Relaxed structures from a DFT study of P on Ge's site at the extrinsic stacking fault on (111) in Ge (Fd-3m)

They can include metastable forms, forms that only their symmetry keeps from distorting, and reference structures, such as a clean host or a free molecule. Many lattices were held, and may come from another functional. Learned potentials proposed many of the starting structures, and made any amorphous part.

A periodic cell with the fault and a point defect at one site (167 Ge and 1 P atoms, charge +1), relaxed in r2SCAN:
168
Lattice="12.0491 -6.9566 0 0 13.9131 0 0 0 22.9983" pbc="T T T"
Ge 6.025 -3.476 2.439
Ge 10.042 -3.48 2.439
Ge -0.001 0 2.436
Ge 4.015 -0.004 2.43
Ge 8.032 0 2.436
Ge 2.004 3.48 2.43
Ge 6.027 3.48 2.431
Ge 10.039 3.476 2.439
Ge 0.001 6.956 2.439
Ge 4.016 6.957 2.436
Ge 8.03 6.956 2.439
Ge 2.007 10.436 2.439
Ge 4.016 2.319 3.228
Ge 8.033 -4.638 3.255
Ge 2.008 -1.155 3.257
Ge 6.024 -1.155 3.256
Ge 10.041 -1.159 3.252
Ge 0.004 2.317 3.257
Ge 8.028 2.317 3.256
Ge 2.012 5.795 3.257
Ge 6.021 5.795 3.257
Ge 10.041 5.797 3.252
Ge 0 9.275 3.255
Ge 4.017 9.276 3.252
Ge 8.031 -4.638 5.714
Ge 2.01 -1.16 5.72
Ge 6.02 -1.16 5.719
Ge 10.036 -1.158 5.709
Ge 0 2.321 5.72
Ge 4.015 2.319 5.683
Ge 8.03 2.321 5.72
Ge 12.048 2.319 5.714
Ge 2.005 5.795 5.72
Ge 6.025 5.795 5.72
Ge 10.043 5.798 5.709
Ge 4.015 9.271 5.709
Ge 10.042 -5.798 6.534
Ge 8.031 -2.317 6.534
Ge 12.044 -2.316 6.534
Ge 2.025 1.17 6.532
Ge 6.006 1.17 6.532
Ge 10.039 1.159 6.534
Ge 4.016 4.618 6.532
Ge 8.037 4.64 6.534
Ge 2.008 8.115 6.534
Ge 6.023 8.115 6.534
Ge 0 11.596 6.534
Ge 4.016 11.589 6.534
Ge 10.057 -5.796 9.011
Ge 8.024 -2.306 9.012
Ge 12.036 -2.312 9.011
Ge 2.034 1.174 9.027
Ge 5.998 1.174 9.028
Ge 10.025 1.16 9.012
Ge 4.016 4.607 9.027
Ge 8.046 4.645 9.011
Ge 2.015 8.101 9.012
Ge 6.018 8.101 9.012
Ge 0.009 11.607 9.012
Ge 4.016 11.578 9.011
Ge 10.032 -1.155 9.847
P 4.015 2.318 9.844
Ge 10.049 5.801 9.847
Ge -0.001 9.274 9.842
Ge 4.015 9.264 9.847
Ge 8.032 9.274 9.842
Ge 2.032 -1.162 9.855
Ge 6 -1.163 9.855
Ge 0.01 2.339 9.855
Ge 8.021 2.34 9.855
Ge 1.994 5.777 9.856
Ge 6.037 5.776 9.855
Ge 8.035 -4.638 12.295
Ge 12.041 -4.642 12.303
Ge 6.034 -1.167 12.303
Ge 10.042 -1.16 12.298
Ge 4.018 2.318 12.268
Ge 8.044 2.315 12.303
Ge 2.007 5.807 12.303
Ge 6.029 5.807 12.303
Ge 10.043 5.797 12.298
Ge 0.002 9.274 12.295
Ge 4.019 9.274 12.298
Ge 2.002 12.745 12.303
Ge 10.036 -3.476 13.123
Ge 4.017 -0.014 13.096
Ge 8.036 -0.003 13.124
Ge 12.044 0.002 13.123
Ge 1.998 3.484 13.097
Ge 6.036 3.484 13.096
Ge 10.048 3.48 13.123
Ge 4.017 6.958 13.124
Ge 8.04 6.959 13.123
Ge 12.048 6.954 13.124
Ge 2.009 10.426 13.123
Ge 6.026 10.427 13.123
Ge 6.027 -3.48 15.602
Ge 10.042 -3.479 15.602
Ge 4.018 0.01 15.588
Ge 8.035 -0.002 15.602
Ge 2.02 3.471 15.589
Ge 6.016 3.471 15.588
Ge 10.043 3.477 15.602
Ge 0.001 6.955 15.602
Ge 4.018 6.957 15.602
Ge 8.035 6.955 15.602
Ge 2.01 10.432 15.602
Ge 0.001 13.911 15.602
Ge 8.036 -4.639 16.424
Ge 2.013 -1.159 16.414
Ge 6.025 -1.158 16.414
Ge 10.044 -1.161 16.423
Ge 0.005 2.319 16.415
Ge 4.019 2.318 16.426
Ge 8.032 2.319 16.414
Ge 2.012 5.793 16.415
Ge 6.027 5.794 16.414
Ge 10.043 5.795 16.423
Ge 0.003 9.274 16.424
Ge 4.019 9.275 16.423
Ge 8.034 -4.639 18.882
Ge 2.012 -1.16 18.876
Ge 6.023 -1.16 18.876
Ge 10.042 -1.16 18.881
Ge 0.004 2.319 18.876
Ge 4.018 2.318 18.885
Ge 8.032 2.32 18.876
Ge 2.009 5.793 18.876
Ge 6.027 5.793 18.876
Ge 10.044 5.796 18.881
Ge 0.002 9.274 18.882
Ge 4.018 9.273 18.881
Ge 10.044 -5.797 19.696
Ge 4.018 -2.321 19.696
Ge 8.033 -2.319 19.696
Ge 2.009 1.158 19.696
Ge 6.028 1.158 19.696
Ge 10.041 1.16 19.696
Ge 0.001 4.637 19.696
Ge 4.019 4.638 19.696
Ge 8.036 4.637 19.696
Ge 2.01 8.113 19.696
Ge 6.027 8.113 19.696
Ge 0.004 11.594 19.696
Ge 10.042 -5.798 22.157
Ge 8.033 -2.319 22.157
Ge 2.008 1.158 22.155
Ge 6.026 1.158 22.155
Ge 10.041 1.159 22.157
Ge 0 4.637 22.156
Ge 4.017 4.638 22.155
Ge 8.034 4.638 22.155
Ge 2.009 8.115 22.157
Ge 6.025 8.115 22.157
Ge 0.001 11.593 22.157
Ge 4.017 11.592 22.156
Ge 6.026 -3.478 22.976
Ge 10.043 -3.479 22.976
Ge 0.001 0 22.975
Ge 4.017 -0.002 22.97
Ge 8.033 0 22.974
Ge 2.008 3.478 22.97
Ge 6.027 3.479 22.97
Ge 10.041 3.477 22.976
Ge 0.002 6.956 22.976
Ge 4.018 6.956 22.975
Ge 8.033 6.956 22.976
Ge 2.009 10.435 22.976

A periodic cell with the fault and a point defect at one site (167 Ge and 1 P atoms, charge +1), relaxed in r2SCAN:
168
Lattice="12.0491 -6.9566 0 0 13.9131 0 0 0 22.9983" pbc="T T T"
Ge 10.047 -3.482 2.449
Ge 4.018 -0.002 2.439
Ge 8.036 -0.001 2.431
Ge 2.008 3.479 2.439
Ge 6.019 3.474 2.449
Ge 10.039 3.475 2.431
Ge -0.001 6.958 2.432
Ge 4.017 6.958 2.431
Ge 8.03 6.955 2.431
Ge 12.047 6.955 2.439
Ge 2.009 10.441 2.448
Ge 6.026 10.432 2.432
Ge 6.029 -1.162 3.245
Ge 2.009 5.801 3.245
Ge 10.037 5.794 3.245
Ge 10.044 -1.159 3.252
Ge 2.009 -1.146 3.267
Ge 0.012 2.312 3.268
Ge 4.005 2.311 3.268
Ge 8.033 2.316 3.252
Ge 6.023 5.797 3.252
Ge -0.001 9.277 3.252
Ge 4.019 9.276 3.252
Ge 8.034 9.272 3.252
Ge 12.038 -4.632 5.739
Ge 6.03 -1.164 5.701
Ge 10.037 -1.157 5.709
Ge 4.027 2.324 5.738
Ge 8.038 2.319 5.709
Ge 2.008 5.802 5.701
Ge 6.028 5.8 5.709
Ge 10.035 5.793 5.701
Ge -0.001 9.27 5.709
Ge 4.018 9.269 5.709
Ge 8.028 9.276 5.709
Ge 2.008 12.74 5.738
Ge 4.029 -2.325 6.528
Ge 8.035 -2.321 6.533
Ge 6.036 1.151 6.528
Ge 10.042 1.159 6.535
Ge 4.016 4.65 6.528
Ge 8.032 4.636 6.533
Ge 12.038 4.633 6.528
Ge 0.002 4.65 6.529
Ge 2.009 8.117 6.533
Ge 6.025 8.115 6.535
Ge 10.031 8.108 6.529
Ge 2.009 1.159 6.568
Ge 4.032 -2.299 9.003
Ge 8.042 -2.324 9.012
Ge 6.014 1.136 9.003
P 2.009 1.159 9.026
Ge 10.042 1.158 9.013
Ge 0.026 4.639 9.003
Ge 3.992 4.639 9.002
Ge 8.025 4.632 9.011
Ge 12.037 4.658 9.003
Ge 2.009 8.125 9.011
Ge 6.025 8.115 9.013
Ge 10.053 8.093 9.003
Ge 8.048 -4.642 9.844
Ge 10.051 -1.172 9.844
Ge 2.009 -1.134 9.834
Ge 0.023 2.305 9.835
Ge 3.993 2.304 9.834
Ge 8.018 2.315 9.844
Ge 6.015 5.784 9.844
Ge 10.029 5.789 9.85
Ge 0.005 9.289 9.844
Ge 4.011 9.289 9.844
Ge 6.037 -1.168 9.85
Ge 2.008 5.811 9.85
Ge 6.031 -1.162 12.301
Ge 10.047 -1.159 12.296
Ge 2.01 -1.133 12.302
Ge 0.024 2.306 12.302
Ge 3.995 2.306 12.302
Ge 8.032 2.314 12.296
Ge 2.01 5.803 12.301
Ge 6.021 5.797 12.295
Ge 10.037 5.794 12.301
Ge -0.001 9.279 12.295
Ge 4.021 9.28 12.295
Ge 8.036 9.271 12.296
Ge 6.029 -3.48 13.121
Ge 10.048 -3.482 13.101
Ge 4.026 -0.005 13.131
Ge 8.036 -0.003 13.121
Ge 2.009 3.488 13.131
Ge 6.019 3.474 13.101
Ge 10.038 3.476 13.12
Ge 0.002 6.96 13.121
Ge 4.016 6.96 13.12
Ge 8.031 6.953 13.121
Ge 12.041 6.951 13.13
Ge 2.009 10.442 13.101
Ge 6.027 -3.479 15.601
Ge 10.049 -3.483 15.589
Ge -0.001 -0.001 15.61
Ge 4.018 -0.001 15.611
Ge 8.035 -0.002 15.601
Ge 2.009 3.479 15.611
Ge 6.017 3.473 15.589
Ge 10.039 3.477 15.6
Ge 0.001 6.959 15.601
Ge 4.016 6.959 15.6
Ge 8.031 6.954 15.601
Ge 2.009 10.443 15.589
Ge 8.038 -4.638 16.416
Ge 2.009 -1.159 16.426
Ge 6.029 -1.161 16.425
Ge 10.044 -1.163 16.417
Ge 0.002 2.319 16.426
Ge 4.017 2.319 16.426
Ge 8.03 2.319 16.416
Ge 2.009 5.801 16.424
Ge 6.023 5.793 16.416
Ge 10.039 5.795 16.424
Ge 0.003 9.28 16.416
Ge 4.016 9.279 16.416
Ge 8.035 -4.638 18.877
Ge 2.008 -1.16 18.884
Ge 6.026 -1.161 18.885
Ge 10.042 -1.163 18.877
Ge 0 2.318 18.884
Ge 4.017 2.318 18.884
Ge 8.03 2.319 18.877
Ge 2.008 5.799 18.884
Ge 6.023 5.794 18.876
Ge 10.039 5.795 18.884
Ge 0.002 9.277 18.876
Ge 4.015 9.277 18.877
Ge 10.041 -5.798 19.699
Ge 4.017 -2.319 19.699
Ge 8.037 -2.321 19.7
Ge 2.009 1.159 19.698
Ge 6.025 1.158 19.699
Ge 10.042 1.159 19.688
Ge 0.001 4.637 19.699
Ge 4.016 4.638 19.699
Ge 8.03 4.635 19.699
Ge 2.009 8.12 19.699
Ge 6.025 8.116 19.688
Ge 0 11.594 19.699
Ge 10.041 1.159 22.149
Ge 6.024 8.115 22.149
Ge 4.017 -2.319 22.159
Ge 8.037 -2.322 22.161
Ge 2.008 1.158 22.158
Ge 6.024 1.158 22.159
Ge 0.001 4.637 22.159
Ge 4.015 4.637 22.159
Ge 8.028 4.634 22.16
Ge 2.008 8.12 22.16
Ge 10.041 8.114 22.159
Ge -0.001 11.594 22.159
Ge 6.026 -3.481 22.971
Ge 10.047 -3.482 22.983
Ge 0.001 0 22.976
Ge 4.016 0 22.976
Ge 8.036 -0.001 22.971
Ge 2.009 3.476 22.976
Ge 6.019 3.474 22.983
Ge 10.04 3.476 22.971
Ge 0 6.958 22.971
Ge 4.018 6.958 22.971
Ge 8.031 6.955 22.971
Ge 2.009 10.441 22.983

A periodic cell with the fault and a point defect at one site (167 Ge and 1 P atoms, charge +1), relaxed in r2SCAN:
168
Lattice="12.0491 -6.9566 0 0 13.9131 0 0 0 22.9983" pbc="T T T"
Ge 6.028 -3.481 2.433
Ge 4.025 -0.005 2.424
Ge 8.037 -0.002 2.432
Ge 2.009 3.487 2.424
Ge 10.037 3.476 2.432
Ge 0 6.96 2.433
Ge 4.016 6.96 2.432
Ge 8.029 6.954 2.432
Ge 12.042 6.951 2.424
Ge 10.048 -3.483 2.452
Ge 6.019 3.475 2.452
Ge 2.008 10.441 2.452
Ge 6.031 -1.163 3.248
Ge 2.01 -1.135 3.249
Ge 0.024 2.306 3.248
Ge 3.996 2.306 3.249
Ge 2.009 5.803 3.248
Ge 10.037 5.794 3.248
Ge 10.046 -1.16 3.255
Ge 8.031 2.314 3.255
Ge 12.047 2.322 3.255
Ge 6.021 5.798 3.255
Ge 4.02 9.279 3.255
Ge 8.036 9.271 3.255
Ge 8.048 -4.641 5.711
Ge 6.037 -1.167 5.704
Ge 10.051 -1.172 5.711
Ge 2.009 -1.133 5.722
Ge 0.024 2.305 5.721
Ge 3.993 2.304 5.723
Ge 8.018 2.315 5.71
Ge 2.008 5.811 5.704
Ge 6.014 5.785 5.711
Ge 10.028 5.789 5.703
Ge 0.005 9.289 5.711
Ge 4.012 9.288 5.71
Ge 8.041 -2.324 6.545
P 2.01 1.158 6.533
Ge 10.042 1.159 6.543
Ge 8.025 4.633 6.544
Ge 2.009 8.125 6.545
Ge 6.026 8.115 6.543
Ge 4.031 -2.299 6.553
Ge 6.014 1.137 6.552
Ge 0.026 4.639 6.554
Ge 3.992 4.639 6.553
Ge 12.036 4.658 6.553
Ge 10.053 8.093 6.554
Ge 4.029 -2.325 9.027
Ge 8.034 -2.32 9.024
Ge 2.009 1.159 8.991
Ge 6.035 1.152 9.027
Ge 10.041 1.159 9.021
Ge 8.032 4.637 9.023
Ge 12.038 4.632 9.027
Ge 0.002 4.65 9.028
Ge 4.016 4.65 9.028
Ge 2.008 8.117 9.023
Ge 6.025 8.117 9.021
Ge 10.032 8.108 9.028
Ge 12.038 -4.632 9.818
Ge 10.037 -1.157 9.846
Ge 4.028 2.325 9.818
Ge 8.038 2.32 9.846
Ge 12.047 2.313 9.846
Ge 6.028 5.801 9.846
Ge 4.017 9.269 9.846
Ge 8.028 9.276 9.847
Ge 2.008 12.739 9.819
Ge 6.028 -1.162 9.853
Ge 2.008 5.802 9.853
Ge 10.036 5.793 9.853
Ge 8.034 -4.639 12.3
Ge 6.029 -1.161 12.304
Ge 10.044 -1.158 12.299
Ge 2.009 -1.146 12.285
Ge 0.013 2.312 12.285
Ge 4.006 2.312 12.285
Ge 8.034 2.317 12.298
Ge 2.01 5.801 12.304
Ge 6.024 5.799 12.299
Ge 10.039 5.796 12.304
Ge -0.001 9.277 12.299
Ge 4.019 9.277 12.299
Ge 6.026 -3.479 13.122
Ge 10.047 -3.482 13.106
Ge 4.018 -0.001 13.116
Ge 8.035 -0.001 13.122
Ge 2.009 3.48 13.117
Ge 6.02 3.475 13.105
Ge 10.04 3.477 13.122
Ge 0.001 6.958 13.122
Ge 4.017 6.959 13.122
Ge 8.032 6.956 13.122
Ge 12.048 6.955 13.116
Ge 2.008 10.441 13.106
Ge 6.026 -3.479 15.601
Ge 10.045 -3.481 15.59
Ge 0.001 0 15.599
Ge 4.016 0 15.599
Ge 8.034 -0.001 15.601
Ge 2.008 3.477 15.599
Ge 6.021 3.475 15.59
Ge 10.04 3.478 15.601
Ge 0 6.957 15.601
Ge 4.016 6.957 15.601
Ge 8.032 6.956 15.601
Ge 2.009 10.44 15.59
Ge 8.037 -4.637 16.417
Ge 2.009 -1.159 16.419
Ge 6.026 -1.16 16.421
Ge 10.042 -1.162 16.417
Ge 0.001 2.319 16.419
Ge 4.017 2.319 16.419
Ge 8.031 2.32 16.416
Ge 2.009 5.798 16.421
Ge 6.025 5.795 16.417
Ge 10.041 5.797 16.421
Ge 0.003 9.278 16.416
Ge 4.015 9.277 16.417
Ge 8.034 -4.637 18.876
Ge 2.008 -1.161 18.878
Ge 6.026 -1.161 18.882
Ge 10.041 -1.162 18.876
Ge 0 2.318 18.878
Ge 4.017 2.319 18.878
Ge 8.032 2.319 18.876
Ge 2.008 5.798 18.882
Ge 6.025 5.795 18.876
Ge 10.04 5.796 18.882
Ge 0.002 9.275 18.876
Ge 4.015 9.276 18.876
Ge 10.041 -5.797 19.695
Ge 4.017 -2.32 19.695
Ge 8.036 -2.321 19.699
Ge 2.009 1.159 19.691
Ge 6.026 1.159 19.695
Ge 10.042 1.159 19.689
Ge 0 4.637 19.695
Ge 4.018 4.638 19.695
Ge 8.03 4.636 19.698
Ge 2.009 8.119 19.699
Ge 6.025 8.116 19.689
Ge 0.001 11.593 19.695
Ge 2.009 1.159 22.15
Ge 10.041 1.158 22.15
Ge 6.025 8.116 22.15
Ge 8.039 -2.323 22.161
Ge 6.027 1.158 22.154
Ge 0 4.639 22.155
Ge 4.017 4.64 22.154
Ge 8.027 4.634 22.161
Ge 12.048 4.635 22.155
Ge 2.008 8.122 22.161
Ge 10.039 8.114 22.155
Ge 4.018 11.592 22.155
Ge 6.028 -3.48 22.972
Ge 10.05 -3.484 22.984
Ge 0.001 -0.001 22.964
Ge 4.018 -0.001 22.964
Ge 8.036 -0.002 22.971
Ge 2.01 3.478 22.963
Ge 6.017 3.473 22.984
Ge 10.039 3.476 22.971
Ge 0 6.959 22.972
Ge 4.018 6.96 22.971
Ge 8.031 6.955 22.972
Ge 2.009 10.444 22.983

A periodic cell with the fault and a point defect at one site (167 Ge and 1 P atoms, charge +1), relaxed in r2SCAN:
168
Lattice="12.0491 -6.9566 0 0 13.9131 0 0 0 22.9983" pbc="T T T"
Ge 10.034 -3.474 2.431
Ge 8.034 0 2.428
Ge 12.043 0.006 2.431
Ge 10.047 3.482 2.431
Ge 4.016 6.961 2.428
Ge 8.037 6.962 2.431
Ge 12.046 6.956 2.428
Ge 2.007 10.43 2.431
Ge 6.025 10.43 2.431
Ge 4.016 -0.011 2.456
Ge 1.997 3.486 2.457
Ge 6.034 3.486 2.457
Ge 12.039 -4.639 3.247
Ge 6.032 -1.165 3.246
Ge 8.042 2.318 3.246
Ge 2.006 5.809 3.247
Ge 6.027 5.809 3.246
Ge 2.001 12.749 3.247
Ge 8.032 -4.636 3.257
Ge 10.04 -1.157 3.251
Ge 4.016 2.321 3.284
Ge 10.041 5.799 3.251
Ge 0 9.277 3.257
Ge 4.016 9.277 3.251
Ge 8.032 -4.637 5.714
Ge 2.031 -1.16 5.699
Ge 6 -1.16 5.699
Ge 10.031 -1.154 5.706
Ge 0.01 2.341 5.699
P 4.015 2.32 5.715
Ge 8.021 2.341 5.698
Ge 1.994 5.778 5.699
Ge 6.037 5.778 5.699
Ge 10.049 5.803 5.706
Ge -0.001 9.276 5.714
Ge 4.015 9.266 5.707
Ge 10.057 -5.795 6.544
Ge 8.023 -2.305 6.544
Ge 12.036 -2.31 6.545
Ge 2.034 1.175 6.529
Ge 5.998 1.175 6.529
Ge 10.024 1.161 6.544
Ge 4.016 4.609 6.529
Ge 8.045 4.646 6.545
Ge 2.015 8.102 6.544
Ge 6.017 8.102 6.544
Ge 0.009 11.609 6.544
Ge 4.017 11.58 6.544
Ge 10.043 -5.798 9.022
Ge 8.032 -2.317 9.022
Ge 12.045 -2.316 9.022
Ge 2.026 1.169 9.024
Ge 6.008 1.169 9.023
Ge 10.04 1.159 9.021
Ge 4.017 4.618 9.024
Ge 8.038 4.64 9.022
Ge 2.01 8.114 9.022
Ge 6.024 8.114 9.022
Ge 0.001 11.596 9.021
Ge 4.017 11.588 9.022
Ge 8.032 -4.638 9.841
Ge 2.01 -1.161 9.835
Ge 6.021 -1.16 9.835
Ge 10.037 -1.158 9.845
Ge 0.001 2.32 9.835
Ge 8.031 2.32 9.835
Ge 2.006 5.794 9.836
Ge 6.026 5.794 9.835
Ge 10.044 5.798 9.846
Ge 0 9.274 9.841
Ge 4.016 9.271 9.846
Ge 4.016 2.318 9.871
Ge 8.035 -4.638 12.295
Ge 2.01 -1.156 12.293
Ge 6.027 -1.155 12.294
Ge 10.043 -1.161 12.298
Ge 0.006 2.315 12.294
Ge 4.018 2.318 12.321
Ge 8.03 2.315 12.294
Ge 2.015 5.794 12.294
Ge 6.022 5.794 12.294
Ge 10.042 5.796 12.298
Ge 0.002 9.274 12.295
Ge 4.018 9.275 12.299
Ge 6.026 -3.477 13.113
Ge 10.045 -3.481 13.114
Ge 4.017 -0.005 13.122
Ge 8.035 -0.002 13.119
Ge 2.006 3.479 13.123
Ge 6.029 3.479 13.123
Ge 10.04 3.475 13.113
Ge 0.004 6.954 13.113
Ge 4.018 6.956 13.119
Ge 8.031 6.954 13.114
Ge 2.009 10.436 13.114
Ge 0.001 13.911 13.119
Ge 6.026 -3.478 15.595
Ge 10.044 -3.481 15.596
Ge 0.001 -0.002 15.601
Ge 4.018 -0.002 15.602
Ge 8.035 -0.002 15.601
Ge 2.009 3.477 15.602
Ge 6.027 3.477 15.602
Ge 10.041 3.476 15.595
Ge 0.003 6.954 15.595
Ge 4.018 6.956 15.601
Ge 8.033 6.954 15.596
Ge 2.009 10.435 15.596
Ge 8.035 -4.639 16.415
Ge 2.01 -1.161 16.421
Ge 6.027 -1.161 16.421
Ge 10.046 -1.162 16.419
Ge 0.002 2.318 16.421
Ge 4.018 2.318 16.419
Ge 8.035 2.318 16.421
Ge 2.011 5.797 16.421
Ge 6.027 5.797 16.421
Ge 10.04 5.794 16.419
Ge 0.002 9.274 16.415
Ge 4.019 9.278 16.419
Ge 8.033 -4.638 18.874
Ge 2.009 -1.16 18.88
Ge 6.026 -1.16 18.88
Ge 10.045 -1.162 18.88
Ge 0.001 2.318 18.88
Ge 4.017 2.318 18.878
Ge 8.033 2.318 18.88
Ge 2.009 5.797 18.88
Ge 6.025 5.797 18.88
Ge 10.038 5.794 18.88
Ge 0.001 9.275 18.874
Ge 4.017 9.279 18.88
Ge 10.041 -5.798 19.692
Ge 4.018 -2.314 19.703
Ge 8.035 -2.32 19.692
Ge 2.01 1.16 19.695
Ge 6.025 1.16 19.695
Ge 10.043 1.159 19.692
Ge 0.006 4.635 19.703
Ge 4.017 4.637 19.695
Ge 8.03 4.635 19.703
Ge 2.009 8.117 19.692
Ge 6.026 8.117 19.692
Ge 0 11.593 19.692
Ge 10.039 -5.797 22.151
Ge 4.016 -2.311 22.167
Ge 8.034 -2.319 22.151
Ge 2.007 1.16 22.155
Ge 6.025 1.16 22.155
Ge 10.042 1.159 22.151
Ge 0.005 4.635 22.167
Ge 4.016 4.64 22.155
Ge 8.027 4.635 22.167
Ge 12.048 4.638 22.151
Ge 2.008 8.118 22.151
Ge 6.025 8.118 22.151
Ge 12.048 -6.957 22.969
Ge 6.027 -3.477 22.972
Ge 10.041 -3.479 22.971
Ge 4.016 0.016 22.984
Ge 8.035 0 22.968
Ge 2.021 3.472 22.985
Ge 6.012 3.472 22.985
Ge 10.042 3.477 22.971
Ge 0.002 6.959 22.972
Ge 4.017 6.96 22.968
Ge 8.032 6.959 22.972
Ge 2.007 10.436 22.972

A periodic cell with the fault and a point defect at one site (167 Ge and 1 P atoms, charge +1), relaxed in r2SCAN:
168
Lattice="12.0491 -6.9566 0 0 13.9131 0 0 0 22.9983" pbc="T T T"
Ge 0.002 0 0.007
Ge 6.017 -3.474 2.432
Ge 10.029 -3.497 2.422
P 0 0 2.438
Ge 4.007 0.02 2.422
Ge 8.033 0 2.433
Ge 2.021 3.459 2.422
Ge 6.033 3.483 2.432
Ge 10.064 3.476 2.422
Ge 0 6.947 2.432
Ge 4.017 6.956 2.433
Ge 8.043 6.976 2.422
Ge 1.986 10.433 2.422
Ge 1.986 -1.146 3.249
Ge 0.001 2.292 3.249
Ge 10.065 5.81 3.249
Ge 8.023 -4.631 3.264
Ge 6.012 -1.157 3.262
Ge 10.047 -1.173 3.262
Ge 4.029 2.325 3.264
Ge 8.043 2.33 3.262
Ge 2.004 5.784 3.262
Ge 6.039 5.8 3.262
Ge 0.001 9.262 3.264
Ge 4.008 9.286 3.262
Ge 8.028 -4.636 5.72
Ge 6.023 -1.156 5.717
Ge 10.038 -1.163 5.717
Ge 1.986 -1.147 5.721
Ge 0 2.293 5.721
Ge 4.021 2.321 5.72
Ge 8.037 2.317 5.717
Ge 2.011 5.793 5.717
Ge 6.026 5.801 5.717
Ge 10.063 5.809 5.721
Ge 0 9.27 5.72
Ge 4.012 9.274 5.717
Ge 4.011 -2.315 6.522
Ge 8.03 -2.318 6.543
Ge 6.027 1.162 6.543
Ge 10.043 1.156 6.543
Ge 0.001 4.63 6.522
Ge 4.02 4.638 6.543
Ge 8.039 4.641 6.522
Ge 2.008 8.113 6.543
Ge 6.023 8.119 6.543
Ge 10.034 -5.793 6.551
Ge 2.017 1.164 6.551
Ge 0.001 11.585 6.551
Ge 10.041 -5.797 9.03
Ge 4.009 -2.315 9.01
Ge 8.031 -2.318 9.023
Ge 2.009 1.159 9.03
Ge 6.026 1.16 9.023
Ge 10.042 1.157 9.023
Ge 0.001 4.63 9.011
Ge 4.019 4.638 9.023
Ge 8.04 4.641 9.01
Ge 2.008 8.114 9.023
Ge 6.023 8.117 9.023
Ge 0 11.594 9.03
Ge 8.03 -4.637 9.844
Ge 2.007 -1.16 9.846
Ge 6.02 -1.161 9.838
Ge 10.043 -1.164 9.838
Ge 0 2.318 9.846
Ge 4.018 2.319 9.843
Ge 8.034 2.321 9.838
Ge 2.006 5.793 9.838
Ge 6.028 5.796 9.838
Ge 10.041 5.797 9.846
Ge -0.001 9.272 9.843
Ge 4.014 9.279 9.838
Ge 8.034 -4.637 12.298
Ge 2.01 -1.16 12.3
Ge 6.024 -1.161 12.295
Ge 10.045 -1.16 12.295
Ge 0.002 2.32 12.3
Ge 4.018 2.319 12.298
Ge 8.034 2.322 12.295
Ge 2.007 5.796 12.295
Ge 6.029 5.796 12.295
Ge 10.042 5.797 12.3
Ge 0.002 9.275 12.298
Ge 4.018 9.279 12.295
Ge 6.026 -3.479 13.119
Ge 10.041 -3.479 13.118
Ge 0.001 0 13.116
Ge 4.017 0 13.118
Ge 8.034 0 13.109
Ge 2.009 3.478 13.118
Ge 6.024 3.477 13.119
Ge 10.042 3.478 13.118
Ge 0.001 6.957 13.119
Ge 4.017 6.956 13.109
Ge 8.034 6.957 13.118
Ge 2.008 10.434 13.118
Ge 6.028 -3.48 15.601
Ge 10.042 -3.479 15.599
Ge 0.001 0 15.597
Ge 4.017 -0.001 15.599
Ge 8.034 -0.001 15.591
Ge 2.009 3.478 15.599
Ge 6.023 3.476 15.601
Ge 10.042 3.478 15.599
Ge 0.001 6.959 15.601
Ge 4.017 6.956 15.591
Ge 8.034 6.956 15.599
Ge 2.009 10.435 15.599
Ge 8.039 -4.64 16.425
Ge 2.009 -1.159 16.418
Ge 6.027 -1.159 16.415
Ge 10.042 -1.159 16.416
Ge 0.002 2.318 16.418
Ge 4.013 2.316 16.425
Ge 8.034 2.318 16.415
Ge 2.011 5.798 16.415
Ge 6.025 5.797 16.416
Ge 10.043 5.798 16.418
Ge 0.002 9.281 16.425
Ge 4.018 9.274 16.415
Ge 8.039 -4.641 18.888
Ge 2.01 -1.16 18.877
Ge 6.026 -1.16 18.873
Ge 10.041 -1.159 18.873
Ge 0 2.32 18.877
Ge 4.012 2.315 18.888
Ge 8.033 2.317 18.873
Ge 2.01 5.798 18.873
Ge 6.024 5.796 18.873
Ge 10.04 5.796 18.878
Ge 0.001 9.281 18.888
Ge 4.018 9.274 18.873
Ge 10.054 -5.804 19.706
Ge 4.019 -2.32 19.689
Ge 8.035 -2.318 19.692
Ge 1.997 1.153 19.706
Ge 6.026 1.158 19.692
Ge 10.041 1.159 19.692
Ge 0.002 4.64 19.689
Ge 4.017 4.638 19.692
Ge 8.032 4.636 19.69
Ge 2.011 8.116 19.692
Ge 6.025 8.115 19.692
Ge 0.001 11.608 19.706
Ge 4.02 -2.321 22.148
Ge 8.028 -2.315 22.15
Ge 6.031 1.162 22.15
Ge 10.041 1.153 22.15
Ge 0.001 4.641 22.148
Ge 4.023 4.641 22.15
Ge 8.03 4.635 22.148
Ge 2.01 8.109 22.15
Ge 6.019 8.118 22.15
Ge 10.031 -5.792 22.176
Ge 2.02 1.165 22.176
Ge 0.001 11.582 22.176
Ge 6.025 -3.478 22.973
Ge 10.04 -3.468 22.967
Ge 4.028 -0.003 22.967
Ge 8.034 0 22.974
Ge 2.012 3.488 22.967
Ge 6.026 3.478 22.973
Ge 10.034 3.471 22.967
Ge 0.002 6.956 22.973
Ge 4.018 6.956 22.974
Ge 8.024 6.953 22.967
Ge 2.017 10.428 22.967
